Relaxed structures: In0.3125Ga0.6875As0.75P0.25/Al0.25Ga0.75As0.8125P0.1875 on GaAs(001)

Each layer is strained to the substrate's lattice, and an alloy is one quasirandom cell.

A superlattice of the two layers (Al7As37Ga32In9P11), relaxed in r2SCAN:
96
Lattice="7.9917 0 0 0 7.9917 0 0 0 34.1842" pbc="T T T"
In 7.954 0.043 0.64
Ga 4.064 4.039 0.74
Ga 7.924 3.993 0.675
Ga 4.049 7.971 0.652
As 1.979 4.011 2.018
P 6.013 4.103 2.122
As 2.103 7.99 2.065
As 5.901 7.898 2.202
In 2.048 2.016 3.647
In 5.959 2.063 3.621
Ga 6.008 5.943 3.655
In 1.974 5.991 3.68
P 7.885 6.056 5.106
As 0 1.918 5.189
As 4.086 5.95 5.196
As 4.01 2.031 5.311
In 7.979 4.046 6.649
Ga 7.959 7.923 6.561
Ga 4.015 7.962 6.602
Ga 4.009 4.017 6.696
As 1.988 7.963 7.996
As 5.995 7.979 8.023
P 2.098 4.01 8.064
P 5.894 4.002 8.083
Ga 2.033 2.043 9.398
Ga 5.963 2.038 9.392
Ga 2.037 5.941 9.405
Ga 5.957 5.949 9.399
As 7.986 5.89 10.728
As 7.976 2.107 10.752
As 4.018 1.996 10.878
As 4.003 5.994 10.852
In 7.978 7.98 12.228
Ga 4.054 4.021 12.291
Ga 7.927 4.019 12.262
Ga 4.013 7.968 12.276
As 1.984 4.009 13.592
P 6 4.095 13.679
As 2.082 7.98 13.716
As 5.914 7.885 13.778
In 5.98 2.058 15.183
Ga 6.001 5.923 15.224
In 2.011 2.041 15.253
In 1.966 5.949 15.297
P 7.86 5.96 16.719
As 7.966 2.007 16.828
As 4.1 5.946 16.774
As 4.021 2.023 16.857
Al 7.918 4.053 18.145
Al 7.957 7.911 18.085
Ga 4.024 7.967 18.167
Ga 4.06 4.001 18.25
As 1.965 4.013 19.525
As 1.969 7.965 19.516
P 6.02 3.996 19.577
As 6.018 7.98 19.562
Al 1.938 2.003 20.927
Ga 6.047 2.036 20.929
Ga 5.998 5.946 20.921
Ga 1.991 5.981 20.949
As 3.997 2.01 22.284
P 7.986 2.013 22.312
As 4.006 5.977 22.325
As 7.979 5.982 22.34
Ga 4.003 0.009 23.689
Al 7.985 0.052 23.659
Ga 7.951 3.949 23.708
Ga 4.041 3.983 23.733
As 1.99 0.01 25.077
As 6.003 0.009 25.075
As 1.995 3.986 25.083
P 6 3.984 25.081
Ga 5.995 2.038 26.445
Ga 6.001 5.952 26.433
Ga 1.999 2.003 26.492
Ga 1.993 5.99 26.48
As 4.011 2.005 27.865
As 7.979 2.012 27.877
As 4.011 5.991 27.867
As 7.979 5.986 27.879
Al -0.001 0.006 29.264
Ga 4.005 0.011 29.276
Ga 4.041 3.99 29.275
Al 7.955 3.996 29.295
As 2.015 3.978 30.645
P 5.985 3.99 30.626
As 1.994 0.03 30.696
As 6.004 0.02 30.675
Ga 6.013 2.074 32.038
Ga 5.983 5.935 31.977
Ga 2.018 5.97 32.037
Al 1.976 2.039 32.13
P 7.953 2.127 33.4
As 7.973 5.905 33.363
As 4.024 5.977 33.433
As 4.038 2.034 33.499
